Relaxed point defects in AlMo2Tc2Ti2 (R-3m)

Each is one defect in a periodic cell, named by the atoms that it adds and removes. Nearby atoms may have rearranged, and its site needn't be the most stable one. Unless it was free, the lattice is the bulk crystal's, which may come from another functional.

One Ti vacancy (Al11Mo22Tc22Ti21), relaxed in r2SCAN:
76
Lattice="-8.7127 -2.5151 6.3916 -2.1782 -8.803 -6.3916 2.1782 -1.2576 12.7832" pbc="T T T"
Mo -2.179 -8.805 -3.575
Mo -4.343 -7.564 -2.797
Ti -2.189 -6.289 -1.676
Tc -6.551 -8.799 -0.979
Tc -2.168 -8.794 -0.86
Al -10.886 -11.31 0.01
Al -4.369 -7.545 -0.017
Al -2.182 -3.778 0.005
Tc -8.677 -10.048 0.965
Tc -6.524 -6.336 0.971
Tc -2.192 -6.35 0.969
Ti -6.485 -8.853 1.67
Ti -4.354 -5.035 1.674
Ti -2.176 -1.262 1.672
Tc -2.217 -8.826 1.783
Mo -8.714 -7.556 2.805
Mo -4.338 -7.566 2.814
Mo -2.18 -3.776 2.809
Mo -8.725 -10.056 3.579
Mo -4.365 -10.06 3.566
Mo -6.554 -6.296 3.566
Mo -2.191 -6.287 3.581
Mo -4.354 -2.517 3.578
Mo -0.004 -2.5 3.592
Ti -6.548 -8.798 4.705
Ti -2.184 -8.805 4.683
Ti -8.741 -5.031 4.707
Ti -4.377 -5.044 4.704
Ti 0.022 -5.036 4.692
Ti -2.171 -1.258 4.808
Tc -4.355 -7.558 5.426
Tc -8.728 -7.544 5.426
Tc -0.007 -7.546 5.402
Tc -6.552 -3.774 5.417
Tc -2.177 -3.798 5.404
Al -4.366 -10.063 6.404
Al -8.685 -10.042 6.382
Al -6.533 -6.289 6.387
Al -2.175 -6.299 6.393
Al -4.381 -2.53 6.354
Al -0.001 -2.529 6.37
Tc -2.177 -8.805 7.349
Tc -4.328 -5.002 7.35
Tc -6.54 -8.803 7.374
Tc -8.708 -5.028 7.359
Tc -0.029 -4.996 7.351
Ti -6.542 -11.337 8.066
Ti -8.723 -7.541 8.067
Ti -4.344 -7.544 8.065
Ti -0.002 -7.546 8.056
Ti -6.537 -3.771 8.063
Ti -2.193 -3.701 8.053
Mo -8.773 -10.094 9.194
Mo -4.342 -10.069 9.21
Mo -6.525 -6.279 9.203
Mo -2.175 -6.279 9.191
Mo -4.363 -2.519 9.222
Mo -0.006 -2.486 9.204
Mo -6.51 -8.789 9.944
Mo -4.343 -5.032 9.969
Mo -0.017 -5.035 9.959
Ti -6.549 -11.321 11.09
Ti -4.338 -7.54 11.092
Ti -6.537 -3.774 11.118
Ti -2.174 -3.779 11.085
Tc -6.525 -6.287 11.822
Tc -2.176 -6.289 11.822
Tc -4.354 -2.518 11.818
Tc -0.012 -2.506 11.812
Al -6.551 -8.794 12.781
Al -4.361 -5.041 12.79
Tc -6.595 -3.753 13.748
Tc -2.183 -3.779 13.743
Ti -6.537 -6.282 14.454
Mo -4.37 -5.038 15.584
Mo -6.54 -3.784 16.373

One Mo vacancy (Al11Mo21Tc22Ti22), relaxed in r2SCAN:
76
Lattice="-8.7127 -2.5151 6.3916 -2.1782 -8.803 -6.3916 2.1782 -1.2576 12.7832" pbc="T T T"
Mo -4.361 -7.545 -2.858
Ti -2.173 -6.25 -1.661
Tc -2.183 -8.797 -1.197
Tc -6.547 -8.803 -0.948
Al -4.354 -7.548 -0.015
Al -2.185 -3.77 0.008
Tc -2.177 -6.298 0.946
Tc -8.704 -10.054 1.007
Tc -4.347 -10.058 0.951
Tc -6.533 -6.29 0.978
Ti -2.175 -8.802 1.626
Ti -6.531 -8.803 1.704
Ti -4.352 -5.031 1.681
Ti -2.149 -1.238 1.687
Mo -4.341 -7.551 2.809
Mo -8.706 -7.55 2.835
Mo -2.167 -3.774 2.829
Mo -8.704 -10.052 3.533
Mo -0.004 -2.514 3.528
Mo -4.337 -10.055 3.584
Mo -6.523 -6.277 3.59
Mo -2.171 -6.305 3.585
Mo -4.365 -2.521 3.585
Ti -6.524 -8.795 4.709
Ti -2.171 -8.807 4.709
Ti -8.715 -5.023 4.711
Ti -4.35 -5.036 4.721
Ti -0.005 -5.038 4.703
Ti -2.217 -1.275 4.731
Tc -8.703 -7.536 5.442
Tc -4.344 -7.545 5.444
Tc -2.176 -3.786 5.426
Tc 0 -7.562 5.466
Tc -6.543 -3.767 5.462
Al -8.714 -10.061 6.374
Al -4.356 -10.063 6.404
Al -6.521 -6.287 6.404
Al -2.173 -6.286 6.405
Al -4.352 -2.525 6.401
Al -0.003 -2.511 6.374
Tc -6.535 -8.803 7.371
Tc -2.184 -8.802 7.4
Tc -8.713 -5.036 7.391
Tc -4.364 -5.026 7.378
Tc -0.003 -5.039 7.377
Ti -6.534 -11.323 8.07
Ti 0.004 -7.583 8.077
Ti -8.713 -7.54 8.093
Ti -4.351 -7.547 8.092
Ti -6.567 -3.751 8.075
Ti -2.174 -3.775 8.069
Mo -8.716 -10.066 9.196
Mo -4.355 -10.057 9.224
Mo -6.549 -6.283 9.221
Mo -2.184 -6.3 9.228
Mo -4.359 -2.507 9.222
Mo 0 -2.509 9.198
Mo -6.549 -8.812 9.979
Mo -4.364 -5.026 9.975
Mo 0.001 -5.021 9.975
Ti -6.542 -11.325 11.106
Ti -4.371 -7.548 11.107
Ti -6.512 -3.787 11.12
Ti -2.179 -3.77 11.111
Tc -6.545 -6.293 11.821
Tc -2.189 -6.282 11.817
Tc -4.346 -2.51 11.818
Tc 0.011 -2.507 11.855
Al -6.544 -8.796 12.798
Al -4.361 -5.031 12.791
Tc -6.545 -3.766 13.731
Tc -2.17 -3.77 13.764
Ti -6.539 -6.287 14.463
Mo -4.355 -5.034 15.603
Mo -6.54 -3.772 16.369
Al -6.534 -3.773 19.17

One Tc vacancy (Al11Mo22Tc21Ti22), relaxed in r2SCAN:
76
Lattice="-8.7127 -2.5151 6.3916 -2.1782 -8.803 -6.3916 2.1782 -1.2576 12.7832" pbc="T T T"
Mo -2.172 -8.806 -3.588
Mo -4.354 -7.547 -2.829
Ti -2.178 -6.384 -1.66
Tc -6.491 -8.812 -0.962
Al -4.381 -7.534 0.034
Al -2.183 -3.766 -0.001
Tc -8.719 -10.065 0.954
Tc -4.374 -10.071 0.985
Tc -6.548 -6.284 0.962
Tc -2.183 -6.269 0.99
Ti -2.181 -8.802 1.562
Ti -6.547 -8.795 1.682
Ti -4.375 -5.03 1.693
Ti -2.184 -1.263 1.684
Mo -8.728 -7.55 2.812
Mo -4.359 -7.548 2.81
Mo -2.182 -3.762 2.823
Mo -8.714 -10.062 3.564
Mo -4.36 -10.059 3.575
Mo -6.545 -6.293 3.585
Mo -2.18 -6.285 3.573
Mo -4.342 -2.505 3.587
Mo 0.005 -2.511 3.56
Ti -6.542 -8.804 4.716
Ti -2.181 -8.801 4.717
Ti -8.726 -5.038 4.711
Ti -4.361 -5.027 4.716
Ti 0.004 -5.026 4.714
Ti -2.099 -1.209 4.727
Tc -8.747 -7.578 5.434
Tc -4.36 -7.546 5.424
Tc 0.004 -7.539 5.42
Tc -6.533 -3.775 5.42
Tc -2.163 -3.726 5.421
Al -4.365 -10.07 6.383
Al -8.69 -10.048 6.426
Al -6.537 -6.29 6.392
Al -2.174 -6.278 6.381
Al -4.361 -2.521 6.388
Al 0.001 -2.536 6.423
Tc -8.714 -5.024 7.349
Tc 0.003 -5.038 7.349
Tc -6.523 -8.799 7.357
Tc -2.169 -8.81 7.35
Tc -4.345 -5.031 7.356
Ti -6.524 -11.308 8.078
Ti -8.697 -7.537 8.074
Ti -4.336 -7.545 8.068
Ti 0.003 -7.545 8.079
Ti -6.52 -3.776 8.074
Ti -2.165 -3.784 8.081
Mo -8.713 -10.057 9.201
Mo -4.349 -10.068 9.204
Mo -6.52 -6.278 9.205
Mo -2.159 -6.295 9.204
Mo -4.36 -2.527 9.213
Mo -0.003 -2.511 9.199
Mo -6.525 -8.795 9.974
Mo -0.003 -5.052 9.984
Mo -4.361 -5.026 9.978
Ti -6.53 -11.315 11.105
Ti -4.353 -7.544 11.11
Ti -2.179 -3.782 11.108
Ti -6.609 -3.727 11.12
Tc -2.147 -6.322 11.821
Tc -6.542 -6.244 11.818
Tc -4.4 -2.527 11.815
Tc -0.003 -2.519 11.813
Al -6.527 -8.798 12.774
Al -4.343 -5.038 12.777
Tc -2.181 -3.777 13.745
Tc -6.519 -3.782 13.767
Ti -6.548 -6.296 14.476
Mo -4.364 -5.033 15.607
Mo -6.544 -3.767 16.352
Al -6.533 -3.775 19.15

One Al vacancy (Al10Mo22Tc22Ti22), relaxed in r2SCAN:
76
Lattice="-8.7127 -2.5151 6.3916 -2.1782 -8.803 -6.3916 2.1782 -1.2576 12.7832" pbc="T T T"
Mo -2.164 -8.794 -3.603
Mo -4.355 -7.532 -2.827
Ti -2.184 -6.283 -1.682
Tc -6.509 -8.788 -0.974
Tc -2.174 -8.798 -0.977
Al -4.352 -7.535 -0.003
Al -2.181 -3.771 -0.001
Tc -4.394 -10.053 0.961
Tc -6.552 -6.33 0.968
Tc -2.176 -6.289 0.965
Ti -6.608 -8.848 1.673
Ti -2.189 -8.798 1.669
Ti -4.354 -5.03 1.681
Ti -2.195 -1.267 1.712
Mo -8.714 -7.55 2.826
Mo -4.372 -7.549 2.799
Mo -2.167 -3.771 2.807
Mo -4.36 -10.055 3.584
Mo -8.7 -10.05 3.59
Mo -6.531 -6.288 3.581
Mo -2.172 -6.291 3.577
Mo -4.362 -2.519 3.596
Mo 0.013 -2.515 3.576
Ti -6.526 -8.79 4.713
Ti -2.213 -8.79 4.667
Ti -8.722 -5.066 4.678
Ti -4.348 -5.025 4.706
Ti 0.012 -5.035 4.709
Ti -2.163 -1.264 4.704
Tc -8.709 -7.542 5.445
Tc -4.351 -7.537 5.437
Tc -2.164 -3.778 5.426
Tc -0.003 -7.609 5.465
Tc -6.587 -3.743 5.459
Al -8.709 -10.052 6.412
Al -4.351 -10.054 6.397
Al -6.529 -6.284 6.398
Al -2.19 -6.283 6.397
Al -4.332 -2.525 6.36
Al -0.007 -2.524 6.4
Tc -2.128 -8.816 7.329
Tc -8.699 -4.977 7.327
Tc -6.531 -8.794 7.361
Tc 0.007 -5.076 7.357
Tc -4.389 -4.993 7.351
Ti -6.519 -11.315 8.073
Ti 0.075 -7.585 8.085
Ti -8.701 -7.531 8.08
Ti -4.356 -7.538 8.071
Ti -2.181 -3.781 8.064
Ti -6.532 -3.677 8.082
Mo -8.701 -10.058 9.212
Mo -4.349 -10.055 9.199
Mo -6.536 -6.264 9.193
Mo -2.179 -6.296 9.191
Mo -4.354 -2.515 9.219
Mo -0.013 -2.523 9.203
Mo -6.537 -8.808 9.986
Mo -4.375 -5.021 9.974
Mo -0.014 -5.037 9.974
Ti -4.366 -7.531 11.089
Ti -6.532 -3.765 11.105
Ti -2.191 -3.775 11.109
Ti -6.495 -11.298 11.161
Tc -6.539 -6.279 11.824
Tc -2.188 -6.287 11.812
Tc -4.361 -2.507 11.832
Tc 0.045 -2.486 11.848
Al -6.535 -8.784 12.754
Al -4.353 -5.038 12.794
Tc -2.171 -3.772 13.738
Tc -6.536 -3.773 13.779
Ti -6.539 -6.296 14.455
Mo -4.352 -5.033 15.6
Mo -6.536 -3.772 16.352
Tc -6.536 -3.77 19.131
